Relaxed structures from a DFT study of S on P's site in free-standing monolayer phosphorene

They can include metastable forms and reference structures, such as a clean host or a free molecule. Learned potentials proposed many of the starting structures, and made any amorphous part.

A slab (P143S, net moment 1 μB), relaxed in HSE06:
144
Lattice="19.7035 0 0 0 27.4992 0 0 0 18" pbc="T T F"
P 0 26.828 7.624
P 1.644 16.449 8.036
P 4.929 16.45 8.041
P 14.775 16.45 8.041
P 18.06 16.449 8.036
P 8.212 16.452 8.044
P 11.492 16.452 8.044
P 0 17.917 8.03
P 3.287 17.918 8.035
P 6.57 17.921 8.042
P 9.852 17.923 8.043
P 13.134 17.921 8.042
P 16.417 17.918 8.035
P 1.651 21.034 8.025
P 18.053 21.034 8.025
P 0 22.495 8.04
P 3.29 22.508 8.049
P 16.413 22.508 8.049
P 1.681 25.51 7.977
P 18.023 25.51 7.977
P 1.643 7.278 8.135
P 4.927 7.272 8.134
P 8.21 7.264 8.141
P 11.494 7.264 8.141
P 14.777 7.272 8.134
P 18.061 7.278 8.135
P 0 8.747 8.116
P 3.287 8.745 8.115
P 6.572 8.738 8.117
P 9.852 8.732 8.121
P 13.132 8.737 8.117
P 16.417 8.745 8.115
P 1.643 11.859 8.074
P 4.928 11.858 8.076
P 8.211 11.857 8.078
P 11.493 11.857 8.078
P 14.776 11.858 8.076
P 18.061 11.859 8.074
P 0 13.328 8.058
P 3.285 13.328 8.06
P 6.57 13.327 8.062
P 9.852 13.327 8.063
P 13.134 13.327 8.062
P 16.418 13.328 8.06
P 4.932 21.04 8.051
P 14.772 21.04 8.051
P 8.21 21.052 8.057
P 11.494 21.052 8.056
P 6.566 22.519 8.062
P 9.852 22.521 8.069
P 13.138 22.519 8.062
P 8.207 25.649 8.106
P 11.497 25.649 8.105
P 4.911 25.667 8.095
P 14.793 25.667 8.095
P 3.225 27.093 8.085
P 6.563 27.122 8.136
P 9.852 27.117 8.141
P 13.14 27.122 8.136
P 16.479 27.093 8.085
P 1.619 2.7 8.212
P 4.914 2.689 8.174
P 8.206 2.69 8.184
P 11.498 2.69 8.184
P 14.79 2.689 8.174
P 18.085 2.7 8.212
P 0 4.193 8.178
P 3.275 4.157 8.179
P 6.561 4.155 8.178
P 9.852 4.155 8.179
P 13.143 4.155 8.178
P 16.429 4.157 8.179
P 0 14.169 10.128
P 3.284 14.168 10.129
P 6.569 14.168 10.132
P 9.852 14.167 10.133
P 13.135 14.168 10.132
P 16.42 14.168 10.129
P 1.642 15.637 10.117
P 4.926 15.636 10.121
P 8.211 15.636 10.124
P 11.493 15.636 10.124
P 14.777 15.636 10.121
P 18.062 15.637 10.117
P 0 18.744 10.106
P 3.283 18.742 10.111
P 6.57 18.74 10.12
P 9.852 18.745 10.12
P 13.134 18.74 10.12
P 16.421 18.742 10.111
P 1.642 20.211 10.102
P 4.927 20.208 10.123
P 8.209 20.212 10.127
P 11.495 20.212 10.127
P 14.777 20.208 10.123
P 18.062 20.211 10.102
P 0 23.294 10.123
P 3.274 23.322 10.131
P 6.557 23.331 10.144
P 13.147 23.331 10.143
P 16.43 23.322 10.131
P 1.618 24.78 10.09
P 18.086 24.78 10.09
P 3.216 0.386 10.196
P 6.555 0.384 10.231
P 9.852 0.395 10.237
P 13.149 0.384 10.231
P 16.488 0.386 10.196
P 4.889 1.834 10.238
P 14.815 1.834 10.238
P 0 5.033 10.247
P 3.284 5.016 10.247
P 6.562 5 10.246
P 9.852 4.996 10.247
P 13.142 5 10.246
P 16.42 5.016 10.247
P 1.649 6.493 10.227
P 4.928 6.479 10.222
P 8.209 6.465 10.229
P 11.495 6.465 10.229
P 14.776 6.479 10.222
P 18.054 6.493 10.227
P 0 9.595 10.182
P 3.285 9.593 10.181
P 6.568 9.59 10.182
P 9.852 9.588 10.185
P 13.136 9.59 10.182
P 16.419 9.593 10.181
P 1.643 11.063 10.162
P 4.928 11.06 10.163
P 8.211 11.057 10.164
P 11.493 11.057 10.164
P 14.776 11.061 10.163
P 18.061 11.063 10.162
P 9.852 23.326 10.152
P 4.91 24.797 10.153
P 8.205 24.793 10.167
P 11.498 24.793 10.167
P 14.793 24.797 10.153
P 8.2 1.862 10.258
P 11.504 1.862 10.258
P 1.68 1.989 10.331
P 18.024 1.989 10.331
S 0 0.658 10.376

A slab (P143S, net moment 1 μB), relaxed in HSE06:
144
Lattice="19.7035 0 0 0 27.4992 0 0 0 18" pbc="T T F"
P 16.408 17.9 7.845
P 19.695 17.902 7.85
P 1.631 21.03 7.829
P 4.896 21.044 7.845
P 8.168 21.035 7.837
P 11.451 21.011 7.822
P 14.737 20.99 7.806
P 18.043 21.011 7.812
P 3.258 22.516 7.849
P 6.534 22.515 7.841
P 9.817 22.492 7.823
P 13.101 22.47 7.802
P 16.38 22.46 7.801
P 19.683 22.488 7.825
P 17.993 25.503 7.779
P 8.165 25.628 7.843
P 11.45 25.604 7.813
P 14.727 25.574 7.799
P 16.384 27.021 7.789
P 9.821 27.087 7.835
P 13.103 27.062 7.815
P 4.958 2.741 7.938
P 8.233 2.736 7.896
P 11.517 2.725 7.867
P 14.803 2.704 7.879
P 3.338 4.235 7.914
P 6.597 4.208 7.929
P 9.88 4.199 7.899
P 13.168 4.187 7.896
P 4.959 7.313 7.937
P 8.237 7.309 7.926
P 11.52 7.295 7.932
P 14.806 7.282 7.942
P 3.301 8.766 7.941
P 6.6 8.786 7.93
P 9.883 8.771 7.935
P 13.167 8.755 7.94
P 16.442 8.754 7.946
P 1.648 11.859 7.928
P 4.933 11.861 7.928
P 8.219 11.864 7.928
P 11.502 11.864 7.925
P 14.783 11.862 7.925
P 18.068 11.859 7.926
P 0.005 13.327 7.911
P 3.289 13.328 7.913
P 6.573 13.33 7.916
P 9.859 13.333 7.915
P 13.142 13.332 7.911
P 16.426 13.328 7.91
P 1.635 16.434 7.872
P 4.916 16.435 7.879
P 8.195 16.434 7.88
P 11.476 16.431 7.874
P 14.764 16.432 7.867
P 18.053 16.433 7.866
P 3.275 17.905 7.858
P 6.555 17.905 7.862
P 9.835 17.903 7.858
P 13.118 17.899 7.851
P 1.625 25.665 7.911
P 4.856 25.706 7.913
P 19.594 27.017 7.874
P 6.544 27.125 7.887
P 18.125 2.673 7.952
P 16.477 4.135 7.958
P 0.036 4.173 7.994
P 1.663 7.29 7.955
P 18.08 7.282 7.962
P 0.016 8.753 7.951
P 3.221 27.189 7.98
P 1.712 2.749 8.103
P 16.371 0.323 9.882
S 19.551 0.251 9.891
P 9.863 0.399 9.919
P 13.118 0.365 9.901
P 14.768 1.816 9.923
P 11.508 1.855 9.926
P 3.265 18.747 9.927
P 6.546 18.749 9.931
P 9.826 18.747 9.926
P 13.111 18.737 9.92
P 16.401 18.741 9.913
P 19.686 18.745 9.917
P 1.622 20.214 9.909
P 4.904 20.218 9.922
P 8.186 20.218 9.918
P 11.471 20.21 9.907
P 14.753 20.204 9.895
P 18.041 20.211 9.896
P 3.254 23.329 9.933
P 6.532 23.337 9.92
P 9.817 23.316 9.899
P 13.095 23.294 9.878
P 16.366 23.265 9.879
P 19.665 23.291 9.905
P 18.002 24.733 9.87
P 8.183 24.794 9.915
P 11.465 24.774 9.888
P 14.741 24.752 9.878
P 6.608 0.429 9.966
P 18.04 1.745 9.992
P 4.984 1.906 10.019
P 8.25 1.887 9.961
P 3.341 5.032 9.999
P 6.602 5.024 10.01
P 9.88 4.997 9.986
P 13.16 4.977 9.986
P 16.448 4.976 10.033
P 14.802 6.442 10.014
P 1.676 6.479 10.034
P 4.972 6.511 10.016
P 8.251 6.48 10.001
P 11.527 6.457 10.002
P 18.071 6.47 10.044
P 0.013 9.587 10.022
P 3.299 9.587 10.017
P 6.589 9.591 10.012
P 9.871 9.588 10.014
P 13.154 9.584 10.015
P 16.432 9.587 10.019
P 1.655 11.056 10.012
P 4.941 11.056 10.011
P 8.23 11.061 10.012
P 11.513 11.056 10.008
P 14.791 11.057 10.009
P 18.074 11.056 10.011
P 3.28 14.17 9.982
P 6.565 14.17 9.985
P 9.85 14.171 9.984
P 13.134 14.174 9.98
P 16.418 14.174 9.977
P 19.7 14.173 9.978
P 1.638 15.641 9.96
P 4.922 15.639 9.966
P 8.206 15.639 9.968
P 11.49 15.642 9.964
P 14.775 15.643 9.957
P 18.059 15.643 9.955
P 1.591 24.776 9.957
P 4.89 24.809 9.961
P 3.298 0.507 10.074
P 0.022 5.013 10.054
P 1.886 2.194 10.221

A slab (P143S, charge -1), relaxed in r2SCAN+rVV10:
144
Lattice="19.7268 0 0 0 27.5215 0 0 0 18" pbc="T T F"
P 4.946 11.868 7.748
P 8.24 11.876 7.75
P 11.527 11.877 7.749
P 0.013 13.334 7.742
P 3.298 13.335 7.739
P 6.589 13.341 7.737
P 9.882 13.349 7.737
P 13.169 13.345 7.739
P 16.457 13.337 7.742
P 1.636 16.461 7.726
P 4.918 16.461 7.729
P 8.2 16.459 7.726
P 11.486 16.456 7.721
P 14.781 16.456 7.717
P 18.076 16.459 7.719
P 3.276 17.934 7.734
P 6.558 17.933 7.732
P 9.842 17.928 7.724
P 13.131 17.923 7.72
P 16.426 17.926 7.718
P 19.718 17.931 7.726
P 11.446 21.035 7.745
P 14.734 20.995 7.725
P 18.054 21.032 7.739
P 13.104 22.487 7.742
P 16.377 22.471 7.741
P 17.981 25.463 7.739
P 11.546 2.71 7.846
P 9.906 4.186 7.843
P 3.367 4.305 7.842
P 4.997 7.322 7.803
P 8.259 7.322 7.793
P 11.552 7.289 7.821
P 14.845 7.264 7.844
P 0.035 8.728 7.828
P 13.207 8.741 7.81
P 16.482 8.736 7.823
P 3.317 8.755 7.798
P 6.634 8.819 7.771
P 9.917 8.771 7.793
P 1.657 11.862 7.755
P 14.811 11.872 7.757
P 18.099 11.863 7.76
P 1.628 21.067 7.768
P 4.889 21.085 7.783
P 8.159 21.072 7.766
P 9.815 22.523 7.773
P 19.693 22.517 7.785
P 3.252 22.559 7.819
P 6.526 22.556 7.803
P 11.447 25.629 7.802
P 14.729 25.587 7.79
P 8.149 25.655 7.837
P 16.402 27.017 7.789
P 9.813 27.109 7.836
P 13.109 27.078 7.815
P 8.25 2.73 7.872
P 14.842 2.675 7.877
P 4.949 2.762 7.91
P 6.609 4.198 7.881
P 13.208 4.165 7.859
P 1.687 7.262 7.864
P 18.118 7.26 7.874
P 1.62 25.681 7.925
P 19.581 26.991 7.904
P 6.53 27.161 7.891
P 18.201 2.639 7.99
P 16.536 4.084 7.956
P 0.058 4.175 7.976
P 4.817 25.77 7.952
P 3.174 27.246 8.065
P 1.75 2.789 8.166
P 4.958 11.078 9.849
P 11.541 11.08 9.849
P 0.001 14.174 9.824
P 3.289 14.17 9.824
P 6.576 14.17 9.822
P 9.866 14.176 9.822
P 13.153 14.18 9.822
P 16.442 14.179 9.823
P 1.645 15.64 9.816
P 4.931 15.639 9.819
P 8.218 15.641 9.817
P 11.506 15.648 9.814
P 14.796 15.648 9.811
P 18.085 15.645 9.812
P 3.264 18.742 9.83
P 6.547 18.742 9.828
P 9.827 18.738 9.819
P 13.114 18.722 9.815
P 16.412 18.732 9.811
P 19.703 18.74 9.82
P 1.619 20.21 9.843
P 8.187 20.212 9.841
P 11.474 20.199 9.828
P 14.757 20.19 9.816
P 18.053 20.203 9.822
P 16.363 23.24 9.841
P 13.093 23.286 9.842
P 17.994 24.715 9.845
S 19.525 0.094 9.934
P 16.415 0.308 9.896
P 9.864 0.412 9.927
P 13.133 0.36 9.91
P 14.801 1.793 9.93
P 11.523 1.855 9.923
P 3.375 5.039 9.95
P 9.897 5.037 9.919
P 13.188 5 9.94
P 6.615 5.076 9.946
P 8.27 6.523 9.894
P 11.555 6.484 9.916
P 14.838 6.46 9.943
P 4.985 6.562 9.902
P 0.028 9.602 9.894
P 3.321 9.603 9.875
P 6.617 9.624 9.86
P 9.896 9.618 9.871
P 13.183 9.609 9.88
P 16.464 9.609 9.891
P 1.673 11.07 9.858
P 8.257 11.096 9.852
P 14.822 11.08 9.858
P 18.11 11.073 9.863
P 4.904 20.213 9.853
P 3.247 23.337 9.931
P 9.811 23.321 9.871
P 19.668 23.282 9.887
P 6.522 23.351 9.906
P 14.744 24.737 9.869
P 8.178 24.805 9.912
P 11.466 24.771 9.876
P 6.591 0.47 9.961
P 18.126 1.698 10.043
P 4.947 1.939 10.017
P 8.254 1.907 9.955
P 0.04 5.039 10.03
P 16.488 4.997 10.012
P 1.71 6.499 9.97
P 18.11 6.498 9.987
P 1.573 24.777 9.97
P 4.879 24.829 9.99
P 3.221 0.614 10.163
P 1.867 2.356 10.283

A slab (P143S, charge -1), relaxed in r2SCAN+rVV10:
144
Lattice="19.7268 0 0 0 27.5215 0 0 0 18" pbc="T T F"
P 0.001 26.907 7.547
P 0.001 22.522 7.936
P 1.64 25.539 7.892
P 18.088 25.539 7.892
P 1.642 7.271 8.024
P 4.929 7.269 8.023
P 8.218 7.265 8.032
P 11.511 7.265 8.032
P 14.8 7.269 8.023
P 18.086 7.271 8.024
P 0.001 8.743 8.007
P 3.285 8.741 8.005
P 6.576 8.737 8.008
P 9.864 8.732 8.012
P 13.153 8.737 8.009
P 16.443 8.741 8.005
P 1.642 11.874 7.975
P 4.93 11.875 7.977
P 8.219 11.873 7.981
P 11.509 11.873 7.981
P 14.799 11.875 7.978
P 18.086 11.874 7.975
P 0.001 13.346 7.963
P 3.285 13.344 7.966
P 6.575 13.344 7.972
P 9.864 13.342 7.975
P 13.153 13.344 7.973
P 16.443 13.344 7.967
P 1.642 16.476 7.968
P 4.927 16.477 7.974
P 8.219 16.476 7.977
P 11.509 16.476 7.977
P 14.801 16.477 7.974
P 18.086 16.476 7.968
P 0.001 17.946 7.953
P 3.284 17.947 7.968
P 6.573 17.944 7.979
P 9.864 17.945 7.983
P 13.155 17.944 7.98
P 16.444 17.947 7.968
P 1.645 21.061 7.97
P 4.919 21.069 7.998
P 8.215 21.07 8
P 11.513 21.07 8.001
P 14.809 21.069 7.999
P 18.083 21.061 7.971
P 3.278 22.541 7.973
P 6.566 22.535 8.004
P 9.864 22.535 8.008
P 13.162 22.535 8.004
P 16.451 22.541 7.974
P 4.905 25.684 8.012
P 8.214 25.662 8.029
P 11.514 25.661 8.03
P 14.823 25.684 8.013
P 3.211 27.105 7.993
P 16.517 27.105 7.993
P 1.603 2.658 8.114
P 4.914 2.67 8.087
P 8.214 2.683 8.086
P 11.515 2.683 8.087
P 14.814 2.67 8.088
P 18.126 2.658 8.114
P 3.259 4.122 8.087
P 6.56 4.142 8.079
P 9.864 4.149 8.078
P 13.169 4.142 8.08
P 16.469 4.122 8.088
P 0.001 4.165 8.077
P 6.565 27.13 8.051
P 9.864 27.128 8.058
P 13.163 27.129 8.052
P 3.212 0.37 10.115
P 16.516 0.37 10.115
P 1.649 6.485 10.135
P 4.925 6.473 10.123
P 8.216 6.465 10.131
P 11.512 6.465 10.132
P 14.803 6.473 10.124
P 18.079 6.485 10.136
P 0.001 9.594 10.092
P 3.286 9.592 10.087
P 6.572 9.59 10.086
P 9.864 9.589 10.088
P 13.156 9.59 10.087
P 16.442 9.592 10.088
P 1.644 11.062 10.075
P 4.93 11.06 10.073
P 8.219 11.057 10.073
P 11.509 11.057 10.074
P 14.799 11.06 10.074
P 18.085 11.062 10.076
P 0.001 14.177 10.057
P 3.283 14.177 10.058
P 6.572 14.175 10.059
P 9.864 14.174 10.061
P 13.156 14.175 10.059
P 16.445 14.177 10.058
P 1.642 15.647 10.064
P 4.928 15.644 10.062
P 8.218 15.642 10.061
P 11.51 15.642 10.062
P 14.8 15.645 10.063
P 18.087 15.648 10.065
P 0.001 18.767 10.058
P 3.278 18.766 10.066
P 6.57 18.761 10.072
P 9.864 18.763 10.074
P 13.158 18.761 10.072
P 16.451 18.766 10.067
P 1.639 20.239 10.08
P 4.925 20.231 10.083
P 8.216 20.229 10.082
P 11.512 20.229 10.082
P 14.803 20.231 10.083
P 18.09 20.239 10.08
P 0.001 23.343 10.061
P 9.864 23.349 10.098
P 3.257 23.361 10.076
P 6.556 23.36 10.091
P 13.172 23.36 10.091
P 16.471 23.36 10.076
P 1.609 24.832 10.058
P 4.905 24.825 10.086
P 8.214 24.815 10.106
P 11.515 24.815 10.107
P 14.823 24.825 10.086
P 18.119 24.832 10.058
P 6.562 0.38 10.155
P 9.864 0.397 10.16
P 13.166 0.38 10.155
P 4.888 1.821 10.165
P 14.84 1.821 10.165
P 8.207 1.862 10.174
P 11.521 1.862 10.175
P 0.001 5.024 10.165
P 3.283 5.005 10.162
P 6.567 4.999 10.153
P 9.864 4.998 10.154
P 13.162 4.999 10.154
P 16.445 5.005 10.163
P 1.683 1.984 10.269
P 18.045 1.984 10.269
S 0.001 0.666 10.453

A slab (P143S, charge -1), relaxed in HSE06:
144
Lattice="19.7035 0 0 0 27.4992 0 0 0 18" pbc="T T F"
P 0.001 26.883 7.511
P 0.001 17.935 7.843
P 1.641 25.509 7.829
P 18.064 25.508 7.825
P 0.001 8.723 7.936
P 3.282 8.722 7.932
P 6.567 8.719 7.928
P 9.851 8.715 7.927
P 13.136 8.719 7.925
P 16.423 8.723 7.929
P 1.641 11.856 7.874
P 4.924 11.856 7.872
P 8.208 11.855 7.869
P 11.495 11.855 7.867
P 14.78 11.857 7.868
P 18.064 11.856 7.872
P 0.001 13.328 7.854
P 3.282 13.326 7.856
P 6.566 13.326 7.855
P 9.851 13.324 7.853
P 13.137 13.326 7.852
P 16.423 13.326 7.852
P 1.641 16.464 7.853
P 4.922 16.464 7.855
P 8.208 16.462 7.852
P 11.495 16.462 7.85
P 14.782 16.464 7.851
P 18.064 16.464 7.85
P 3.281 17.935 7.856
P 6.566 17.931 7.863
P 9.851 17.931 7.861
P 13.138 17.931 7.859
P 16.423 17.935 7.852
P 1.646 21.053 7.878
P 4.915 21.057 7.905
P 8.205 21.059 7.903
P 11.498 21.059 7.9
P 14.788 21.057 7.9
P 18.059 21.053 7.876
P 0.001 22.515 7.852
P 3.278 22.532 7.895
P 6.559 22.524 7.92
P 9.851 22.523 7.92
P 13.144 22.523 7.916
P 16.427 22.532 7.89
P 6.551 4.132 8.043
P 9.851 4.137 8.038
P 13.153 4.132 8.039
P 0.001 4.161 8.05
P 8.207 7.248 7.964
P 11.496 7.248 7.961
P 1.641 7.253 7.969
P 4.923 7.252 7.961
P 14.781 7.253 7.957
P 18.064 7.253 7.967
P 4.893 25.672 7.968
P 8.201 25.65 7.975
P 11.501 25.65 7.972
P 14.81 25.672 7.961
P 3.195 27.083 7.963
P 6.553 27.116 8.014
P 9.851 27.113 8.014
P 13.15 27.116 8.009
P 16.509 27.082 7.957
P 1.599 2.652 8.099
P 4.907 2.662 8.059
P 8.202 2.674 8.055
P 11.501 2.674 8.052
P 14.797 2.663 8.053
P 18.106 2.652 8.096
P 3.256 4.115 8.057
P 16.449 4.115 8.052
P 0 14.167 9.927
P 3.281 14.167 9.928
P 6.567 14.164 9.926
P 9.852 14.162 9.924
P 13.138 14.164 9.923
P 16.422 14.167 9.924
P 1.64 15.636 9.931
P 4.925 15.632 9.929
P 8.21 15.63 9.924
P 11.494 15.63 9.922
P 14.779 15.633 9.925
P 18.063 15.636 9.929
P 0 18.748 9.932
P 3.275 18.744 9.942
P 6.564 18.736 9.947
P 9.852 18.737 9.944
P 13.14 18.736 9.943
P 16.428 18.744 9.938
P 0 9.595 9.995
P 3.284 9.594 9.99
P 6.567 9.591 9.985
P 9.852 9.59 9.982
P 13.137 9.591 9.981
P 16.419 9.593 9.987
P 1.642 11.062 9.964
P 4.927 11.06 9.96
P 8.21 11.057 9.956
P 11.494 11.057 9.954
P 14.777 11.061 9.956
P 18.061 11.062 9.962
P 1.637 20.218 9.962
P 4.923 20.206 9.969
P 8.208 20.203 9.965
P 11.497 20.203 9.962
P 14.781 20.206 9.964
P 18.066 20.218 9.96
P 0 23.312 9.965
P 3.254 23.325 9.991
P 6.55 23.328 10.002
P 9.853 23.319 10.005
P 13.155 23.328 9.998
P 16.448 23.325 9.986
P 1.61 24.8 9.976
P 4.899 24.79 10.018
P 8.204 24.784 10.03
P 11.501 24.784 10.027
P 14.804 24.79 10.012
P 18.093 24.8 9.972
P 3.198 0.372 10.075
P 6.554 0.373 10.109
P 9.853 0.39 10.109
P 13.151 0.372 10.104
P 16.505 0.371 10.069
P 4.881 1.812 10.124
P 14.823 1.813 10.118
P 8.197 1.854 10.13
P 11.508 1.854 10.127
P -0.001 5.028 10.114
P 3.283 5.01 10.111
P 6.561 5.004 10.098
P 9.853 5.003 10.094
P 13.143 5.004 10.093
P 16.42 5.01 10.106
P 1.649 6.488 10.072
P 4.923 6.477 10.057
P 8.208 6.47 10.059
P 11.497 6.47 10.057
P 14.781 6.477 10.052
P 18.054 6.488 10.07
P 1.694 2.008 10.246
P 18.009 2.008 10.243
S 0 0.727 10.489

A slab (P143S, charge -2, net moment 1 μB), relaxed in r2SCAN+rVV10:
144
Lattice="19.7268 0 0 0 27.5215 0 0 0 18" pbc="T T F"
P 4.94 7.283 7.549
P 8.22 7.297 7.544
P 11.507 7.298 7.542
P 14.785 7.285 7.546
P 0 8.732 7.518
P 3.284 8.74 7.516
P 16.442 8.74 7.515
P 6.577 8.767 7.51
P 9.863 8.766 7.513
P 13.148 8.77 7.509
P 1.642 11.878 7.462
P 4.929 11.882 7.461
P 8.219 11.887 7.462
P 11.509 11.887 7.463
P 14.799 11.882 7.461
P 18.085 11.878 7.462
P 0 13.351 7.466
P 3.284 13.352 7.464
P 6.572 13.355 7.463
P 9.864 13.357 7.465
P 13.156 13.355 7.464
P 16.444 13.352 7.465
P 1.64 16.496 7.52
P 4.928 16.486 7.513
P 8.221 16.471 7.51
P 11.509 16.471 7.511
P 14.802 16.487 7.514
P 18.09 16.496 7.52
P 6.581 17.947 7.548
P 9.866 17.941 7.544
P 13.149 17.947 7.55
P 16.423 4.212 7.643
P 1.646 7.261 7.559
P 18.081 7.262 7.558
P 0.001 17.973 7.566
P 3.287 17.962 7.554
P 16.443 17.963 7.556
P 4.919 2.703 7.729
P 8.216 2.689 7.729
P 11.509 2.691 7.726
P 14.808 2.709 7.72
P 0.001 4.149 7.708
P 3.299 4.201 7.652
P 6.572 4.154 7.675
P 9.862 4.152 7.667
P 13.152 4.157 7.671
P 4.947 21.029 7.652
P 14.785 21.029 7.654
P 1.628 21.105 7.711
P 8.223 21.064 7.664
P 11.511 21.065 7.665
P 18.103 21.106 7.713
P 3.314 22.525 7.737
P 6.571 22.521 7.71
P 9.867 22.531 7.714
P 13.162 22.522 7.712
P 16.417 22.527 7.74
P 18.064 2.705 7.844
P 0.002 22.598 7.839
P 8.209 25.641 7.808
P 11.523 25.641 7.807
P 6.552 27.098 7.835
P 9.866 27.098 7.807
P 13.179 27.1 7.833
P 1.658 2.697 7.855
P 4.888 25.656 7.886
P 14.845 25.659 7.887
P 1.638 25.589 7.987
P 18.097 25.593 7.989
P 3.233 27.101 7.953
P 16.501 27.103 7.953
P 0.005 27.054 8.486
P 0 9.602 9.589
P 3.289 9.608 9.587
P 6.578 9.621 9.583
P 9.863 9.626 9.586
P 13.148 9.621 9.583
P 16.438 9.607 9.587
P 1.642 11.071 9.559
P 4.928 11.08 9.558
P 8.219 11.092 9.561
P 11.507 11.093 9.561
P 14.799 11.08 9.558
P 18.085 11.07 9.56
P 9.864 14.148 9.563
P 0.001 14.156 9.564
P 3.286 14.156 9.562
P 6.572 14.155 9.561
P 13.157 14.154 9.562
P 16.443 14.155 9.563
P 1.644 15.623 9.589
P 4.93 15.623 9.585
P 8.221 15.616 9.584
P 11.508 15.616 9.584
P 14.8 15.622 9.586
P 18.085 15.623 9.59
P 3.303 5.056 9.718
P 6.577 5.071 9.723
P 9.863 5.07 9.713
P 13.15 5.071 9.72
P 16.423 5.055 9.714
P 1.649 6.518 9.678
P 4.936 6.54 9.664
P 8.22 6.534 9.655
P 11.506 6.534 9.654
P 14.791 6.54 9.66
P 18.076 6.519 9.678
P 0.002 18.718 9.688
P 3.29 18.708 9.673
P 6.584 18.69 9.664
P 9.866 18.696 9.659
P 13.148 18.691 9.666
P 16.441 18.708 9.674
P 4.945 20.163 9.718
P 8.224 20.162 9.718
P 11.508 20.162 9.719
P 14.786 20.163 9.72
P 4.914 1.939 9.844
P 8.222 1.919 9.837
P 11.507 1.923 9.834
P 14.817 1.946 9.836
P -0.002 5.053 9.752
P 1.652 20.182 9.756
P 18.079 20.182 9.757
P 6.581 23.283 9.828
P 9.867 23.298 9.823
P 13.153 23.286 9.829
P 6.559 0.472 9.885
P 9.866 0.45 9.873
P 13.172 0.479 9.88
P 1.614 2.075 9.946
P 18.117 2.08 9.931
P 3.316 23.223 9.853
P 16.418 23.229 9.856
P 4.924 24.729 9.93
P 14.809 24.734 9.931
P 8.217 24.757 9.867
P 11.515 24.759 9.867
P 3.21 0.548 9.983
P 16.52 0.557 9.981
P 0.003 23.284 9.978
P 1.688 24.744 10.044
P 18.049 24.748 10.046
S 0.014 26.936 10.539

A slab (P143S, charge -2, net moment 1 μB), relaxed in r2SCAN+rVV10:
144
Lattice="19.7268 0 0 0 27.5215 0 0 0 18" pbc="T T F"
P 4.951 16.448 7.747
P 8.243 16.447 7.75
P 3.307 17.917 7.746
P 6.6 17.914 7.747
P 5 20.981 7.743
P 8.181 2.708 7.841
P 9.819 4.184 7.84
P 16.357 4.315 7.83
P 8.176 7.293 7.83
P 11.467 7.327 7.803
P 14.731 7.328 7.815
P 3.251 8.741 7.839
P 6.522 8.744 7.823
P 19.698 8.731 7.844
P 9.81 8.775 7.807
P 13.092 8.822 7.786
P 16.412 8.759 7.814
P 1.634 11.863 7.789
P 4.92 11.872 7.784
P 8.201 11.877 7.775
P 11.487 11.878 7.777
P 14.783 11.869 7.777
P 18.075 11.863 7.785
P 3.276 13.336 7.772
P 6.561 13.345 7.767
P 9.845 13.348 7.765
P 13.139 13.34 7.766
P 16.433 13.334 7.77
P 19.72 13.333 7.773
P 1.658 16.451 7.751
P 11.528 16.452 7.756
P 14.812 16.454 7.76
P 18.096 16.454 7.758
P 0.016 17.922 7.756
P 9.887 17.919 7.752
P 13.171 17.923 7.761
P 16.455 17.925 7.764
P 1.68 21.019 7.758
P 8.284 21.022 7.764
P 11.57 21.059 7.786
P 14.841 21.071 7.803
P 18.105 21.053 7.788
P 0.04 22.502 7.801
P 3.357 22.455 7.758
P 6.628 22.473 7.758
P 9.914 22.509 7.789
P 13.204 22.542 7.82
P 16.48 22.543 7.837
P 1.752 25.454 7.75
P 5.003 25.575 7.797
P 8.283 25.617 7.805
P 11.58 25.643 7.841
P 3.332 27.006 7.797
P 6.621 27.066 7.818
P 9.916 27.096 7.835
P 4.889 2.671 7.876
P 11.476 2.73 7.864
P 14.777 2.768 7.891
P 6.521 4.163 7.858
P 13.114 4.201 7.872
P 1.616 7.264 7.884
P 4.886 7.268 7.852
P 18.044 7.267 7.873
P 18.114 25.669 7.934
P 0.152 26.978 7.922
P 13.201 27.147 7.89
P 1.528 2.634 7.99
P 3.194 4.077 7.96
P 19.677 4.176 7.968
P 14.914 25.757 7.956
P 17.977 2.796 8.144
P 16.557 27.231 8.065
P 3.322 18.726 9.848
P 4.976 20.183 9.847
P 3.321 0.306 9.909
P 6.6 0.354 9.919
P 9.867 0.408 9.931
P 4.935 1.79 9.935
P 8.208 1.85 9.927
P 6.541 4.995 9.949
P 9.829 5.032 9.926
P 16.352 5.037 9.944
P 13.111 5.071 9.946
P 8.173 6.479 9.93
P 11.456 6.517 9.906
P 14.74 6.556 9.912
P 3.269 9.604 9.918
P 6.547 9.604 9.908
P 9.832 9.614 9.897
P 13.11 9.62 9.883
P 16.409 9.599 9.899
P 19.704 9.598 9.919
P 1.622 11.067 9.896
P 4.909 11.075 9.894
P 8.187 11.076 9.883
P 11.47 11.091 9.884
P 14.77 11.073 9.88
P 18.059 11.065 9.89
P 0.005 14.171 9.863
P 3.291 14.175 9.864
P 6.578 14.177 9.863
P 9.862 14.172 9.861
P 13.152 14.166 9.859
P 16.442 14.167 9.861
P 1.648 15.64 9.853
P 4.936 15.643 9.853
P 8.224 15.644 9.855
P 11.511 15.636 9.855
P 14.799 15.633 9.856
P 18.087 15.635 9.855
P 0.031 18.734 9.856
P 6.617 18.716 9.853
P 9.902 18.732 9.855
P 13.182 18.736 9.862
P 16.467 18.737 9.863
P 1.681 20.197 9.853
P 8.256 20.192 9.86
P 11.542 20.205 9.871
P 14.825 20.205 9.882
P 18.114 20.202 9.871
P 3.372 23.228 9.864
P 0.066 23.273 9.907
P 6.639 23.278 9.866
P 9.918 23.315 9.892
P 13.206 23.344 9.925
P 16.484 23.328 9.95
P 1.743 24.703 9.862
P 4.988 24.727 9.887
P 8.263 24.764 9.891
P 11.551 24.798 9.924
S 0.227 0.067 9.959
P 13.142 0.469 9.958
P 11.475 1.902 9.952
P 14.781 1.941 10.001
P 3.243 4.991 10.023
P 19.691 5.032 10.028
P 1.621 6.491 9.998
P 4.893 6.455 9.958
P 18.021 6.492 9.978
P 14.852 24.819 10
P 18.16 24.765 9.983
P 1.604 1.689 10.051
P 16.512 0.625 10.158
P 17.879 2.351 10.257
